Relaxed structures: Fm-3m Na2Se(111) on P3221 SiO2(10-10)

4 cells of Na2Se(111) on 3 of SiO2(10-10), with [10-1] along [1-210]; the film is strained by +2.3% and −2.1% in the plane and +0.1% along its normal. The learned potential PET-MAD placed the film on the substrate, for up to three pairs of terminations. DFT then relaxed up to 6 Å on each side of the interface, with the rest of the substrate held and the rest of the film rigid, and the same atoms of each slab alone.

The interface (40 Na, 90 O, 20 Se and 45 Si atoms), relaxed in r2SCAN+rVV10:
195
Lattice="4.874 0 0 0 16.1483 0 0 0 56" pbc="T T F"
O 4.473 4.505 7.54
O 4.473 9.888 7.54
O 4.473 15.271 7.54
Si 4.843 3.753 8.791
Si 4.843 9.136 8.791
Si 4.843 14.519 8.791
O 4.135 2.419 9.333
O 4.135 7.802 9.333
O 4.135 13.184 9.333
O 1.075 4.196 9.887
O 1.075 9.578 9.887
O 1.075 14.961 9.887
O 2.128 1.178 10.477
O 2.128 6.56 10.477
O 2.128 11.943 10.477
Si 3.595 1.794 10.723
Si 3.595 7.177 10.723
Si 3.595 12.559 10.723
Si 1.16 5.38 10.999
Si 1.16 10.763 10.999
Si 1.16 16.146 10.999
O 4.555 0.599 11.229
O 4.555 5.982 11.229
O 4.555 11.364 11.229
O 3.562 2.972 11.825
O 3.562 8.355 11.825
O 3.562 13.738 11.825
O 1.696 4.76 12.382
O 1.696 10.143 12.382
O 1.696 15.526 12.382
Si 2.619 3.579 12.985
Si 2.619 8.961 12.985
Si 2.619 14.344 12.985
O 1.676 2.396 13.55
O 1.676 7.778 13.55
O 1.676 13.161 13.55
O 3.544 4.193 14.15
O 3.544 9.575 14.15
O 3.544 14.958 14.15
O 4.529 1.19 14.719
O 4.529 6.573 14.719
O 4.529 11.956 14.719
Si 1.132 1.794 14.944
Si 1.132 7.177 14.944
Si 1.132 12.56 14.944
Si 3.569 0 15.244
Si 3.569 5.383 15.244
Si 3.569 10.765 15.244
O 2.092 0.604 15.47
O 2.092 5.987 15.47
O 2.092 11.37 15.47
O 1.107 2.984 16.039
O 1.107 8.367 16.039
O 1.107 13.75 16.039
O 4.112 4.779 16.637
O 4.112 10.161 16.637
O 4.112 15.544 16.637
Si 0.173 3.588 17.205
Si 0.173 8.971 17.205
Si 0.173 14.354 17.205
O 4.112 2.398 17.773
O 4.112 7.781 17.773
O 4.112 13.164 17.773
O 1.107 4.193 18.371
O 1.107 9.575 18.371
O 1.107 14.958 18.371
O 2.092 1.19 18.94
O 2.092 6.573 18.94
O 2.092 11.956 18.94
Si 3.569 1.794 19.166
Si 3.569 7.177 19.166
Si 3.569 12.56 19.166
Si 1.132 0 19.465
Si 1.132 5.383 19.465
Si 1.132 10.765 19.465
O 4.529 0.604 19.691
O 4.529 5.987 19.691
O 4.529 11.37 19.691
O 3.544 2.984 20.26
O 3.544 8.367 20.26
O 3.544 13.75 20.26
O 1.675 4.779 20.858
O 1.675 10.161 20.858
O 1.675 15.544 20.858
Si 2.61 3.588 21.426
Si 2.61 8.971 21.426
Si 2.61 14.354 21.426
O 1.675 2.398 21.994
O 1.675 7.781 21.994
O 1.675 13.164 21.994
O 3.544 4.193 22.592
O 3.544 9.575 22.592
O 3.544 14.958 22.592
O 4.529 1.19 23.161
O 4.529 6.573 23.161
O 4.529 11.956 23.161
Si 1.132 1.794 23.387
Si 1.132 7.177 23.387
Si 1.132 12.56 23.387
Si 3.571 5.364 23.701
Si 3.562 10.784 23.659
Si 3.572 16.108 23.712
O 2.113 0.629 23.929
O 2.096 5.981 23.926
O 2.084 11.369 23.902
O 1.099 8.385 24.421
O 1.171 2.995 24.528
O 1.135 13.79 24.461
O 4.21 10.298 25.018
O 4.032 4.599 25.075
O 3.993 15.356 25.086
Si 0.256 9.119 25.576
Si 0.305 3.664 25.735
Si 0.33 14.431 25.717
O 4.038 8.078 26.153
O 4.725 2.161 26.492
O 1.391 9.744 26.503
O 1.169 15.648 26.459
O 0.032 13.255 26.749
O 0.931 4.517 26.937
O 1.826 6.855 27.104
Si 0.891 0.877 27.197
O 2.277 1.573 27.549
Si 3.209 7.609 27.452
O 3.535 11.183 27.471
Si 2.203 10.343 27.763
Si 3.725 2.111 28.048
Si 0.86 5.835 27.965
O 4.25 6.556 28.131
Si 4.609 12.277 28.091
O 4.706 0.817 28.429
O 2.816 8.904 28.408
O 1.118 11.347 28.458
O 3.787 3.499 28.683
O 4.083 13.088 29.302
Se 1.449 5.696 30.106
Na 1.373 2.459 30.437
Na 3.976 7.928 30.389
Na 2.238 12.139 30.45
Na 4.108 14.996 30.616
Na 3.856 4.375 30.752
Se 3.831 1.799 31.744
Se 3.917 10.14 31.949
Se 1.64 14.23 32.075
Na 4.114 12.899 32.941
Na 1.461 0.651 32.99
Na 1.485 9.482 33.012
Na 3.93 2.215 34.715
Na 3.941 10.219 34.93
Na 1.564 14.235 34.911
Na 1.524 6.132 35.021
Se 1.524 0.817 35.864
Se 3.961 4.854 35.864
Se 1.524 8.891 35.864
Se 3.961 12.928 35.864
Na 1.524 3.527 36.837
Na 3.961 7.564 36.837
Na 1.524 11.602 36.837
Na 3.961 15.639 36.837
Na 1.524 0.8 38.779
Na 3.961 4.837 38.779
Na 1.524 8.874 38.779
Na 3.961 12.911 38.779
Se 1.524 3.508 39.757
Se 3.961 7.545 39.757
Se 1.524 11.582 39.757
Se 3.961 15.62 39.757
Na 3.961 2.182 40.73
Na 1.524 6.219 40.73
Na 3.961 10.256 40.73
Na 1.524 14.293 40.73
Na 1.524 3.491 42.672
Na 3.961 7.528 42.672
Na 1.524 11.565 42.672
Na 3.961 15.602 42.672
Se 3.961 2.163 43.65
Se 1.524 6.2 43.65
Se 3.961 10.237 43.65
Se 1.524 14.274 43.65
Na 1.519 0.842 44.624
Na 3.956 4.879 44.624
Na 1.519 8.916 44.624
Na 3.956 12.953 44.624
Na 3.97 2.139 46.548
Na 1.533 6.176 46.548
Na 3.97 10.213 46.548
Na 1.533 14.25 46.548
Se 1.528 0.815 47.573
Se 3.965 4.852 47.573
Se 1.528 8.889 47.573
Se 3.965 12.926 47.573
Na 1.527 3.523 48.444
Na 3.964 7.56 48.444
Na 1.527 11.597 48.444
Na 3.964 15.634 48.444

The strained slab of Fm-3m Na2Se(111) alone (40 Na and 20 Se atoms), relaxed in r2SCAN+rVV10:
60
Lattice="4.874 0 0 0 16.1483 0 0 0 30.72" pbc="T T F"
Na 4.597 2.533 6.681
Na 2.158 6.568 6.685
Na 4.595 10.605 6.684
Na 2.156 14.643 6.684
Se 2.159 1.203 7.544
Se 4.599 5.239 7.546
Se 2.161 9.276 7.548
Se 4.594 13.314 7.542
Na 2.162 3.908 8.565
Na 4.597 7.947 8.562
Na 2.156 11.986 8.564
Na 4.593 16.02 8.563
Na 2.155 1.182 10.48
Na 4.593 5.22 10.48
Na 2.159 9.258 10.482
Na 4.595 13.292 10.482
Se 2.157 3.897 11.46
Se 4.594 7.934 11.46
Se 2.157 11.971 11.46
Se 4.594 16.008 11.46
Na 4.594 2.571 12.433
Na 2.157 6.608 12.433
Na 4.594 10.645 12.433
Na 2.157 14.682 12.433
Na 2.158 3.88 14.375
Na 4.595 7.917 14.375
Na 2.158 11.954 14.375
Na 4.595 15.991 14.375
Se 4.594 2.551 15.352
Se 2.157 6.588 15.352
Se 4.594 10.626 15.352
Se 2.157 14.663 15.352
Na 2.157 1.225 16.326
Na 4.594 5.262 16.326
Na 2.157 9.299 16.326
Na 4.594 13.336 16.326
Na 4.595 2.534 18.268
Na 2.158 6.572 18.268
Na 4.595 10.608 18.268
Na 2.158 14.646 18.268
Se 2.157 1.206 19.245
Se 4.594 5.243 19.245
Se 2.157 9.28 19.245
Se 4.594 13.317 19.245
Na 2.152 3.922 20.219
Na 4.589 7.959 20.219
Na 2.152 11.996 20.219
Na 4.589 16.033 20.219
Na 2.166 1.182 22.143
Na 4.603 5.219 22.143
Na 2.166 9.256 22.143
Na 4.603 13.293 22.143
Se 2.161 3.895 23.168
Se 4.598 7.932 23.168
Se 2.161 11.969 23.168
Se 4.598 16.006 23.168
Na 4.597 2.566 24.039
Na 2.16 6.603 24.039
Na 4.597 10.64 24.039
Na 2.16 14.677 24.039

The interface (40 Na, 90 O, 20 Se and 45 Si atoms), relaxed in r2SCAN+rVV10:
195
Lattice="4.874 0 0 0 16.1483 0 0 0 53.76" pbc="T T F"
O 0.984 3.945 7.314
O 0.984 9.328 7.314
O 0.984 14.711 7.314
O 2.753 0.761 7.552
O 2.753 6.143 7.552
O 2.753 11.526 7.552
Si 1.468 5.165 8.103
Si 1.468 10.547 8.103
Si 1.468 15.93 8.103
Si 3.839 1.584 8.321
Si 3.839 6.967 8.321
Si 3.839 12.349 8.321
O 0.406 1.032 8.41
O 0.406 6.415 8.41
O 0.406 11.797 8.41
O 3.558 2.802 9.265
O 3.558 8.185 9.265
O 3.558 13.568 9.265
O 1.97 4.863 9.667
O 1.97 10.246 9.667
O 1.97 15.629 9.667
Si 2.636 3.586 10.363
Si 2.636 8.969 10.363
Si 2.636 14.352 10.363
O 1.626 2.469 10.938
O 1.626 7.852 10.938
O 1.626 13.235 10.938
O 3.572 4.16 11.549
O 3.572 9.543 11.549
O 3.572 14.926 11.549
O 4.532 1.18 12.072
O 4.532 6.563 12.072
O 4.532 11.946 12.072
Si 1.129 1.802 12.317
Si 1.129 7.185 12.317
Si 1.129 12.568 12.317
Si 3.569 0 12.618
Si 3.569 5.383 12.618
Si 3.569 10.765 12.618
O 2.092 0.604 12.844
O 2.092 5.987 12.844
O 2.092 11.37 12.844
O 1.107 2.984 13.412
O 1.107 8.367 13.412
O 1.107 13.75 13.412
O 4.112 4.779 14.01
O 4.112 10.161 14.01
O 4.112 15.544 14.01
Si 0.173 3.588 14.579
Si 0.173 8.971 14.579
Si 0.173 14.354 14.579
O 4.112 2.398 15.147
O 4.112 7.781 15.147
O 4.112 13.164 15.147
O 1.107 4.193 15.745
O 1.107 9.575 15.745
O 1.107 14.958 15.745
O 2.092 1.19 16.313
O 2.092 6.573 16.313
O 2.092 11.956 16.313
Si 3.569 1.794 16.539
Si 3.569 7.177 16.539
Si 3.569 12.56 16.539
Si 1.132 0 16.839
Si 1.132 5.383 16.839
Si 1.132 10.765 16.839
O 4.529 0.604 17.065
O 4.529 5.987 17.065
O 4.529 11.37 17.065
O 3.544 2.984 17.633
O 3.544 8.367 17.633
O 3.544 13.75 17.633
O 1.675 4.779 18.231
O 1.675 10.161 18.231
O 1.675 15.544 18.231
Si 2.61 3.588 18.799
Si 2.61 8.971 18.799
Si 2.61 14.354 18.799
O 1.675 2.398 19.368
O 1.675 7.781 19.368
O 1.675 13.164 19.368
O 3.544 4.193 19.966
O 3.544 9.575 19.966
O 3.544 14.958 19.966
O 4.529 1.19 20.534
O 4.529 6.573 20.534
O 4.529 11.956 20.534
Si 1.132 1.794 20.76
Si 1.132 7.177 20.76
Si 1.132 12.56 20.76
Si 3.569 0 21.06
Si 3.569 5.383 21.06
Si 3.569 10.765 21.06
O 2.092 0.604 21.286
O 2.092 5.987 21.286
O 2.092 11.37 21.286
O 1.107 2.984 21.854
O 1.107 8.367 21.854
O 1.107 13.75 21.854
O 4.107 10.163 22.444
O 4.142 4.808 22.457
O 4.131 15.53 22.454
Si 0.063 3.503 22.968
Si 0.085 8.914 22.983
Si 0.059 14.225 22.996
O 3.879 2.289 23.195
O 3.905 12.978 23.22
O 3.902 7.782 23.479
O 0.878 9.408 24.289
O 1.752 1.151 24.412
O 0.798 3.882 24.357
O 0.802 14.523 24.385
O 1.899 11.741 24.457
Si 3.233 1.783 24.573
Si 3.309 12.512 24.647
O 1.856 6.706 24.75
Si 3.312 7.395 24.923
Si 0.879 10.751 25.207
O 4.162 0.69 25.302
O 4.288 11.42 25.35
O 3.049 3.127 25.511
O 3.053 13.849 25.517
O 4.263 6.278 25.628
Si 0.827 0.866 25.74
Si 1.513 3.572 25.781
Si 1.486 14.245 25.866
Si 0.932 6.36 26.04
O 3.217 8.629 25.989
O 1.428 15.771 26.543
O 0.843 2.303 26.567
O 1.416 4.929 26.663
O 1.264 10.205 26.693
O 0.934 13.216 26.886
O 1.21 7.495 27.172
Si 2.113 8.895 27.192
Na 4.484 11.81 27.875
Na 2.286 5.932 28.779
Na 1.806 14.594 28.807
Na 4.663 2.414 28.858
Se 2.772 9.25 29.258
Se 2.17 1.153 29.939
Se 4.684 5.124 29.998
Se 4.391 13.29 30.172
Na 0.048 7.845 30.61
Na 2 12.071 30.898
Na 4.543 16.006 30.926
Na 2.215 3.746 31.008
Na 2.155 1.095 32.85
Na 4.609 5.154 32.872
Na 4.563 13.284 32.943
Na 2.201 9.235 33.12
Se 2.169 3.854 33.874
Se 4.606 7.891 33.874
Se 2.169 11.928 33.874
Se 4.606 15.966 33.874
Na 4.606 2.528 34.847
Na 2.169 6.565 34.847
Na 4.606 10.602 34.847
Na 2.169 14.639 34.847
Na 2.169 3.837 36.79
Na 4.606 7.874 36.79
Na 2.169 11.911 36.79
Na 4.606 15.948 36.79
Se 4.606 2.509 37.767
Se 2.169 6.546 37.767
Se 4.606 10.583 37.767
Se 2.169 14.62 37.767
Na 2.169 1.182 38.74
Na 4.606 5.219 38.74
Na 2.169 9.256 38.74
Na 4.606 13.293 38.74
Na 4.606 2.492 40.683
Na 2.169 6.529 40.683
Na 4.606 10.566 40.683
Na 2.169 14.603 40.683
Se 2.169 1.163 41.66
Se 4.606 5.2 41.66
Se 2.169 9.237 41.66
Se 4.606 13.274 41.66
Na 2.164 3.879 42.634
Na 4.601 7.916 42.634
Na 2.164 11.953 42.634
Na 4.601 15.99 42.634
Na 2.178 1.139 44.558
Na 4.615 5.177 44.558
Na 2.178 9.214 44.558
Na 4.615 13.251 44.558
Se 2.173 3.852 45.583
Se 4.61 7.889 45.583
Se 2.173 11.926 45.583
Se 4.61 15.963 45.583
Na 4.609 2.523 46.454
Na 2.172 6.56 46.454
Na 4.609 10.597 46.454
Na 2.172 14.634 46.454
